Relaxed surfaces of Ba8Ta7O24 (P-3m1)

Miller indices refer to the conventional cell with roughly a = 5.8 Å, c = 18.9 Å. A slab's termination, or an adsorbate's site, needn't be the most stable one. Unless it was free, the lattice is the bulk crystal's, which may come from another functional.

A (0001) slab with Ba2TaO6 beyond the crystal's formula (Ba26O78Ta22), relaxed in r2SCAN:
126
Lattice="5.7953 0 0 0 10.0377 0 0 0 46.8411" pbc="T T F"
Ba 2.898 8.115 8.011
O 1.458 6.019 8.175
O 4.337 6.019 8.175
O 0 8.43 8.383
Ta 0 6.662 9.095
Ba 2.898 4.689 9.911
Ba 0 0.126 10.295
O 2.898 9.76 10.34
O 0 5.041 10.507
O 1.381 2.531 10.584
O 4.414 2.531 10.584
O 1.468 7.419 10.578
O 4.328 7.419 10.578
Ta 0 3.371 11.486
Ta 2.898 8.307 11.524
Ba 2.898 1.656 12.562
Ba 0 6.678 12.735
O 1.448 9.216 12.775
O 4.347 9.216 12.775
O 0 1.688 12.852
O 1.451 4.212 12.864
O 4.344 4.212 12.864
O 2.898 6.702 12.92
Ta 0 0.011 13.949
Ta 2.898 5.006 13.949
O 1.447 0.818 15.134
O 4.349 0.818 15.134
Ba 0 3.335 15.119
O 2.898 3.331 15.137
O 0 8.36 15.119
Ba 2.898 8.37 15.119
O 1.451 5.841 15.172
O 4.344 5.841 15.172
Ta 2.898 1.663 16.296
Ta 0 6.688 16.322
O 1.44 2.511 17.45
O 4.355 2.511 17.45
Ba 0 0.003 17.535
O 0 5.013 17.468
Ba 2.898 5.008 17.543
O 1.455 7.537 17.45
O 4.341 7.537 17.45
O 2.898 10.027 17.452
Ta 0 3.339 18.704
Ta 2.898 8.367 18.712
O 0 1.678 19.741
O 1.438 4.169 19.749
O 4.358 4.169 19.749
O 2.898 6.702 19.741
O 1.459 9.193 19.742
O 4.336 9.193 19.742
Ba 2.898 1.675 20.019
Ba 0 6.685 20.025
Ta 0 0.001 21.203
Ta 2.898 5.015 21.202
O 1.421 0.819 22.065
O 4.375 0.819 22.065
O 2.898 3.378 22.07
O 1.479 5.838 22.066
O 4.317 5.838 22.066
O 0 8.398 22.065
Ba 0 3.348 22.614
Ba 2.898 8.362 22.616
Ba 2.898 1.675 24.225
Ba 0 6.69 24.227
O 0 1.64 24.776
O 1.479 4.2 24.775
O 4.317 4.2 24.775
O 2.898 6.66 24.771
O 1.421 9.218 24.776
O 4.375 9.218 24.776
Ta 0 -0.001 25.638
Ta 2.898 5.023 25.639
Ba 0 3.353 26.816
Ba 2.898 8.363 26.822
O 1.459 0.845 27.099
O 4.336 0.845 27.099
O 2.898 3.336 27.101
O 1.438 5.868 27.092
O 4.358 5.868 27.092
O 0 8.36 27.1
Ta 2.898 1.67 28.13
Ta 0 6.699 28.137
Ba 2.898 5.03 29.298
Ba 0 10.034 29.306
O 2.898 0.011 29.39
O 1.455 2.5 29.391
O 4.341 2.5 29.391
O 0 5.024 29.373
O 1.44 7.527 29.391
O 4.355 7.527 29.391
Ta 0 3.35 30.519
Ta 2.898 8.374 30.545
O 0 1.678 31.722
Ba 2.898 1.668 31.722
O 1.451 4.197 31.669
O 4.344 4.197 31.669
Ba 0 6.703 31.722
O 2.898 6.707 31.704
O 1.447 9.22 31.707
O 4.349 9.22 31.707
Ta 2.898 5.032 32.892
Ta 0 10.026 32.892
O 2.898 3.336 33.921
O 1.451 5.826 33.977
O 4.344 5.826 33.977
O 0 8.35 33.989
O 1.448 0.822 34.066
O 4.347 0.822 34.066
Ba 0 3.36 34.106
Ba 2.898 8.382 34.279
Ta 2.898 1.731 35.317
Ta 0 6.667 35.355
O 1.468 2.618 36.263
O 4.328 2.618 36.263
O 0 4.997 36.334
O 1.381 7.506 36.257
O 4.414 7.506 36.257
O 2.898 0.278 36.501
Ba 0 9.911 36.546
Ba 2.898 5.349 36.93
Ta 0 3.376 37.746
O 0 1.608 38.459
O 1.458 4.019 38.667
O 4.337 4.019 38.667
Ba 2.898 1.923 38.83

A (0001) slab with Ba6Ta5O18 beyond the crystal's formula (Ba30O90Ta26), relaxed in r2SCAN:
146
Lattice="5.7953 0 0 0 10.0377 0 0 0 52.0363" pbc="T T F"
Ba 0 6.449 8.251
O 1.438 4.354 8.42
O 4.357 4.354 8.42
O 2.898 6.765 8.628
Ta 2.898 4.997 9.339
Ba 0 3.022 10.163
Ba 2.898 8.503 10.539
O 0 8.093 10.582
O 2.898 3.376 10.749
O 1.517 0.864 10.823
O 4.278 0.864 10.823
O 1.432 5.756 10.825
O 4.364 5.756 10.825
Ta 2.898 1.706 11.727
Ta 0 6.638 11.765
Ba 0 10.033 12.802
Ba 2.898 5.006 12.986
O 1.447 7.551 13.022
O 4.348 7.551 13.022
O 2.898 0.023 13.095
O 1.448 2.542 13.101
O 4.347 2.542 13.101
O 0 5.039 13.162
Ta 0 3.34 14.205
Ta 2.898 8.381 14.201
Ba 2.898 1.672 15.34
O 0 1.673 15.383
O 1.438 4.167 15.415
O 4.358 4.167 15.415
Ba 0 6.698 15.351
O 2.898 6.7 15.367
O 1.458 9.184 15.381
O 4.337 9.184 15.381
Ta 0 10.032 16.55
Ta 2.898 5.021 16.574
O 1.454 0.837 17.723
O 4.341 0.837 17.723
Ba 0 3.345 17.744
O 2.898 3.345 17.741
O 1.445 5.865 17.729
O 4.35 5.865 17.729
O 0 8.361 17.727
Ba 2.898 8.364 17.745
Ta 2.898 1.671 18.89
Ta 0 6.695 18.894
O 2.898 10.021 20.049
O 1.436 2.511 20.051
O 4.359 2.511 20.051
O 0 5.002 20.052
Ba 2.898 5.02 20.14
O 1.462 7.537 20.055
O 4.333 7.537 20.055
Ba 0 10.036 20.14
Ta 0 3.346 21.305
Ta 2.898 8.363 21.304
O 0 1.686 22.344
O 1.439 4.174 22.34
O 4.357 4.174 22.34
O 2.898 6.703 22.344
O 1.459 9.197 22.344
O 4.336 9.197 22.344
Ba 2.898 1.67 22.617
Ba 0 6.694 22.615
Ta 0 -0.001 23.802
Ta 2.898 5.019 23.803
O 1.42 0.82 24.665
O 4.375 0.82 24.665
O 2.898 3.378 24.663
O 1.477 5.837 24.663
O 4.319 5.837 24.663
O 0 8.397 24.664
Ba 0 3.344 25.213
Ba 2.898 8.367 25.211
Ba 2.898 1.671 26.825
Ba 0 6.694 26.823
O 0 1.641 27.373
O 1.477 4.201 27.373
O 4.319 4.201 27.373
O 2.898 6.66 27.373
O 1.42 9.217 27.371
O 4.375 9.217 27.371
Ta 0 0.001 28.234
Ta 2.898 5.019 28.234
Ba 0 3.344 29.421
Ba 2.898 8.368 29.419
O 1.459 0.84 29.692
O 4.336 0.84 29.692
O 2.898 3.335 29.692
O 1.439 5.863 29.696
O 4.357 5.863 29.696
O 0 8.352 29.693
Ta 2.898 1.675 30.732
Ta 0 6.692 30.731
Ba 0 0.002 31.896
Ba 2.898 5.018 31.897
O 2.898 0.016 31.988
O 1.462 2.5 31.981
O 4.333 2.5 31.981
O 0 5.036 31.984
O 1.436 7.527 31.985
O 4.359 7.527 31.985
Ta 0 3.343 33.142
Ta 2.898 8.367 33.146
O 0 1.677 34.309
Ba 2.898 1.673 34.291
O 1.445 4.172 34.308
O 4.35 4.172 34.308
Ba 0 6.693 34.292
O 2.898 6.692 34.295
O 1.454 9.2 34.313
O 4.341 9.2 34.313
Ta 0 0.006 35.487
Ta 2.898 5.017 35.463
O 1.438 5.871 36.621
O 4.358 5.871 36.621
O 1.458 0.853 36.655
O 4.337 0.853 36.655
Ba 0 3.34 36.685
O 2.898 3.338 36.67
O 0 8.365 36.653
Ba 2.898 8.366 36.696
Ta 2.898 1.657 37.835
Ta 0 6.698 37.831
O 0 4.999 38.874
O 1.448 7.496 38.935
O 4.347 7.496 38.935
O 2.898 10.015 38.941
O 1.447 2.487 39.015
O 4.348 2.487 39.015
Ba 2.898 5.032 39.05
Ba 0 0.004 39.234
Ta 0 3.399 40.272
Ta 2.898 8.331 40.309
O 1.432 4.282 41.212
O 4.364 4.282 41.212
O 1.517 9.174 41.214
O 4.278 9.174 41.214
O 2.898 6.661 41.287
Ba 2.898 1.535 41.498
O 0 1.945 41.454
Ba 0 7.015 41.873
Ta 2.898 5.041 42.698
O 2.898 3.273 43.409
O 1.438 5.684 43.616
O 4.357 5.684 43.616
Ba 0 3.589 43.785

A (0001) slab with Ba6Ta5O18 beyond the crystal's formula (Ba14O42Ta12), relaxed in r2SCAN:
68
Lattice="5.7953 0 0 -2.8976 5.0189 0 0 0 46.8411" pbc="T T F"
Ba 0 3.346 7.899
O 1.489 0.86 8.185
O 4.306 0.86 8.185
O 2.898 3.3 8.185
Ta 2.898 1.673 9.046
Ba 0 0 10.178
O -1.423 2.524 10.511
O 1.423 2.524 10.511
O 0 4.989 10.511
Ta 0 3.346 11.582
Ba 2.898 1.673 12.71
O 0 1.686 12.82
O -1.438 4.176 12.82
O 1.438 4.176 12.82
Ta 0 0 13.964
O 1.449 0.837 15.134
O 4.346 0.837 15.134
Ba 0 3.346 15.14
O 2.898 3.345 15.134
Ta 2.898 1.673 16.302
Ba 0 0 17.544
O -1.438 2.516 17.454
O 1.438 2.516 17.454
O 0 5.007 17.454
Ta 0 3.346 18.707
O 0 1.685 19.745
O -1.438 4.176 19.745
O 1.438 4.176 19.745
Ba 2.898 1.673 20.021
Ta 0 0 21.204
O 1.42 0.82 22.066
O 4.375 0.82 22.066
O 2.898 3.379 22.066
Ba 0 3.346 22.615
Ba 2.898 1.673 24.226
O 0 1.64 24.775
O -1.477 4.199 24.775
O 1.477 4.199 24.775
Ta 0 0 25.637
Ba 0 3.346 26.82
O 1.459 0.842 27.096
O 4.336 0.842 27.096
O 2.898 3.334 27.096
Ta 2.898 1.673 28.134
Ba 0 0 29.297
O 2.898 0.012 29.387
O 1.459 2.503 29.387
O 4.336 2.503 29.387
Ta 0 3.346 30.539
O 0 1.674 31.707
Ba 2.898 1.673 31.702
O -1.448 4.182 31.707
O 1.448 4.182 31.707
Ta 0 0 32.877
O 1.46 0.843 34.021
O 4.335 0.843 34.021
O 2.898 3.333 34.021
Ba 0 3.346 34.131
Ta 2.898 1.673 35.26
O 2.898 0.03 36.33
O 1.475 2.495 36.33
O 4.321 2.495 36.33
Ba 0 0 36.663
Ta 0 3.346 37.795
O 0 1.719 38.656
O -1.409 4.159 38.656
O 1.409 4.159 38.656
Ba 2.898 1.673 38.942

A (0001) slab with Ba8Ta3O16 beyond the crystal's formula (Ba32O88Ta24), relaxed in r2SCAN:
144
Lattice="5.7953 0 0 0 10.0377 0 0 0 51.2977" pbc="T T F"
Ba 0.002 3.749 7.62
Ba 2.9 8.217 7.914
O 1.394 5.896 8.078
O 4.407 5.895 8.078
O 0.002 8.433 8.126
Ta 0.003 6.779 9.015
O 5.794 2.535 9.843
Ba 2.9 5.167 10.2
O 2.901 9.827 10.2
Ba 0.002 0.009 10.257
O 1.476 7.505 10.33
O 4.324 7.504 10.331
O 0.004 5.107 10.389
Ta 0.003 3.446 11.511
Ta 2.9 8.417 11.47
O 1.549 4.063 12.397
O 4.251 4.061 12.395
O 0.004 1.707 12.466
O 2.9 6.635 12.539
O 1.458 9.204 12.566
O 4.344 9.204 12.565
Ba 0.002 6.758 12.744
Ba 2.9 1.629 12.826
Ta 2.899 5.041 13.943
Ta 0.003 10.035 13.981
O 1.421 0.839 14.838
O 4.38 0.838 14.839
O 2.902 3.37 14.785
O 1.455 5.79 14.811
O 4.344 5.792 14.81
O 0.003 8.411 14.867
Ba 0.002 3.339 15.409
Ba 2.9 8.374 15.377
Ba 2.899 1.687 16.988
Ba 0.002 6.688 16.989
O 5.794 1.644 17.546
O 1.479 4.197 17.545
O 4.319 4.2 17.543
O 2.897 6.658 17.526
O 1.423 9.223 17.538
O 4.375 9.22 17.539
Ta 0.001 0 18.402
Ta 2.899 5.024 18.403
Ba 0.001 3.347 19.595
Ba 2.899 8.369 19.586
O 1.458 0.846 19.861
O 4.336 0.845 19.861
O 2.898 3.338 19.861
O 1.439 5.868 19.856
O 4.355 5.868 19.856
O 0.001 8.358 19.858
Ta 2.898 1.674 20.897
Ta 0 6.695 20.897
Ba 0 0.003 22.067
O 2.897 0.019 22.149
O 0 5.038 22.146
Ba 2.898 5.022 22.067
O 1.435 7.524 22.149
O 4.36 7.524 22.148
O 1.462 2.505 22.15
O 4.333 2.505 22.151
Ta 0 3.347 23.312
Ta 2.898 8.366 23.312
O 0 1.683 24.474
Ba 2.898 1.674 24.457
O 1.441 4.18 24.474
O 4.355 4.18 24.474
Ba 0 6.693 24.457
O 2.898 6.702 24.473
O 1.457 9.198 24.474
O 4.339 9.198 24.474
Ta 0 0 25.649
Ta 2.898 5.019 25.649
O 1.456 0.84 26.824
O 4.339 0.84 26.824
Ba 0 3.345 26.841
O 2.898 3.336 26.825
O 1.441 5.858 26.824
O 4.354 5.858 26.824
O 0 8.354 26.824
Ba 2.898 8.364 26.841
Ta 2.897 1.672 27.986
Ta 0 6.691 27.985
O 1.435 2.513 29.149
O 4.36 2.514 29.149
O 1.462 7.533 29.147
O 4.333 7.533 29.147
O 2.898 10.019 29.149
O 0 5 29.152
Ba 2.897 5.016 29.231
Ba 0 10.035 29.23
Ta 0 3.343 30.401
Ta 2.897 8.364 30.401
O 5.795 1.68 31.44
O 1.441 4.17 31.442
O 4.356 4.17 31.442
O 2.897 6.7 31.436
O 1.46 9.193 31.437
O 4.337 9.192 31.437
Ba 2.897 1.669 31.712
Ba 5.794 6.69 31.703
Ta 5.794 0 32.896
Ta 2.896 5.014 32.895
O 1.42 0.818 33.759
O 4.372 0.815 33.76
O 2.899 3.38 33.771
O 1.476 5.837 33.754
O 4.316 5.84 33.753
O 0.001 8.393 33.752
Ba 5.793 3.35 34.309
Ba 2.896 8.351 34.31
Ba 2.895 1.664 35.92
Ba 5.793 6.698 35.889
O 5.792 1.627 36.431
O 1.452 4.246 36.488
O 4.34 4.248 36.487
O 2.893 6.668 36.513
O 1.415 9.2 36.459
O 4.375 9.199 36.459
Ta 5.793 0.003 37.317
Ta 2.896 4.997 37.355
Ba 2.895 8.409 38.472
Ba 5.793 3.28 38.553
O 1.451 0.833 38.732
O 4.337 0.833 38.732
O 2.896 3.402 38.759
O 5.792 8.331 38.832
O 1.544 5.977 38.903
O 4.246 5.975 38.901
Ta 2.895 1.62 39.828
Ta 5.793 6.592 39.787
O 5.791 4.931 40.909
O 1.471 2.534 40.967
O 4.319 2.533 40.968
Ba 5.793 10.029 41.041
O 2.895 0.21 41.098
Ba 2.895 4.87 41.097
O 0.001 7.502 41.455
Ta 5.793 3.259 42.283
O 5.794 1.604 43.172
O 1.388 4.142 43.22
O 4.402 4.141 43.22
Ba 2.895 1.82 43.384
Ba 5.793 6.289 43.678

A (0001) slab with Ba4TaO6 beyond the crystal's formula (Ba28O78Ta22), relaxed in r2SCAN:
128
Lattice="5.7953 0 0 0 10.0377 0 0 0 46.8411" pbc="T T F"
Ba 2.898 8.07 8.045
Ba 0 3.562 8.139
O 1.39 5.8 8.294
O 4.405 5.8 8.294
O 0 8.366 8.315
Ta 0 6.711 9.208
Ba 0 0.085 10.299
O 2.898 9.787 10.342
O 1.342 2.66 10.412
O 4.453 2.66 10.412
Ba 2.898 4.948 10.387
O 1.457 7.458 10.537
O 4.338 7.458 10.537
O 0 5.078 10.59
Ta 0 3.356 11.577
Ta 2.898 8.366 11.593
Ba 2.898 1.678 12.485
O 0 1.68 12.755
O 1.459 4.175 12.844
O 4.337 4.175 12.844
Ba 0 6.693 12.791
O 2.898 6.683 12.848
O 1.456 9.216 12.763
O 4.339 9.216 12.763
Ta 0 0.01 13.964
Ta 2.898 5.012 14.002
O 1.453 0.845 15.111
O 4.343 0.845 15.111
Ba 0 3.336 15.142
O 2.898 3.346 15.149
O 0 8.371 15.125
Ba 2.898 8.379 15.147
O 1.449 5.856 15.158
O 4.347 5.856 15.158
Ta 2.898 1.669 16.279
Ta 0 6.699 16.318
O 1.436 2.511 17.449
O 4.359 2.511 17.449
O 2.898 10.023 17.444
Ba 0 0.007 17.548
O 0 5.011 17.462
O 1.46 7.544 17.459
O 4.335 7.544 17.459
Ba 2.898 5.017 17.555
Ta 0 3.344 18.705
Ta 2.898 8.371 18.707
O 0 1.686 19.746
O 1.438 4.173 19.744
O 4.357 4.173 19.744
O 2.898 6.707 19.747
O 1.459 9.203 19.747
O 4.337 9.203 19.747
Ba 2.898 1.674 20.02
Ba 0 6.695 20.024
Ta 0 0.002 21.205
Ta 2.898 5.02 21.205
O 1.42 0.823 22.068
O 4.375 0.823 22.068
O 2.898 3.38 22.067
O 1.477 5.838 22.067
O 4.319 5.838 22.067
O 0 8.399 22.067
Ba 0 3.345 22.614
Ba 2.898 8.366 22.614
Ba 2.898 1.672 24.227
Ba 0 6.693 24.227
O 0 1.639 24.775
O 1.477 4.199 24.774
O 4.319 4.199 24.774
O 2.898 6.658 24.774
O 1.42 9.215 24.773
O 4.375 9.215 24.773
Ta 2.898 5.018 25.636
Ta 0 10.036 25.636
Ba 0 3.343 26.817
Ba 2.898 8.364 26.821
O 1.459 0.835 27.094
O 4.337 0.835 27.094
O 2.898 3.331 27.094
O 1.438 5.864 27.097
O 4.357 5.864 27.097
O 0 8.351 27.095
Ta 2.898 1.667 28.134
Ta 0 6.693 28.136
Ba 2.898 5.021 29.286
Ba 0 10.03 29.293
O 2.898 0.015 29.397
O 1.46 2.494 29.382
O 4.335 2.494 29.382
O 0 5.027 29.379
O 1.436 7.526 29.392
O 4.359 7.526 29.392
Ta 0 3.339 30.523
Ta 2.898 8.368 30.562
O 0 1.666 31.716
Ba 2.898 1.659 31.694
O 1.449 4.182 31.683
O 4.347 4.182 31.683
Ba 0 6.701 31.699
O 2.898 6.691 31.692
O 1.453 9.193 31.731
O 4.343 9.193 31.731
Ta 2.898 5.026 32.839
Ta 0 10.027 32.877
O 2.898 3.355 33.993
O 1.459 5.863 33.997
O 4.337 5.863 33.997
O 1.456 0.822 34.078
O 4.339 0.822 34.078
Ba 0 3.344 34.05
O 0 8.358 34.086
Ba 2.898 8.359 34.357
Ta 2.898 1.672 35.249
Ta 0 6.681 35.264
O 1.457 2.58 36.304
O 4.338 2.58 36.304
O 0 4.959 36.251
O 1.342 7.378 36.429
O 4.453 7.378 36.429
O 2.898 0.251 36.499
Ba 2.898 5.089 36.454
Ba 0 9.953 36.543
Ta 0 3.327 37.633
O 0 1.672 38.526
O 1.39 4.238 38.547
O 4.405 4.238 38.547
Ba 0 6.475 38.702
Ba 2.898 1.968 38.796
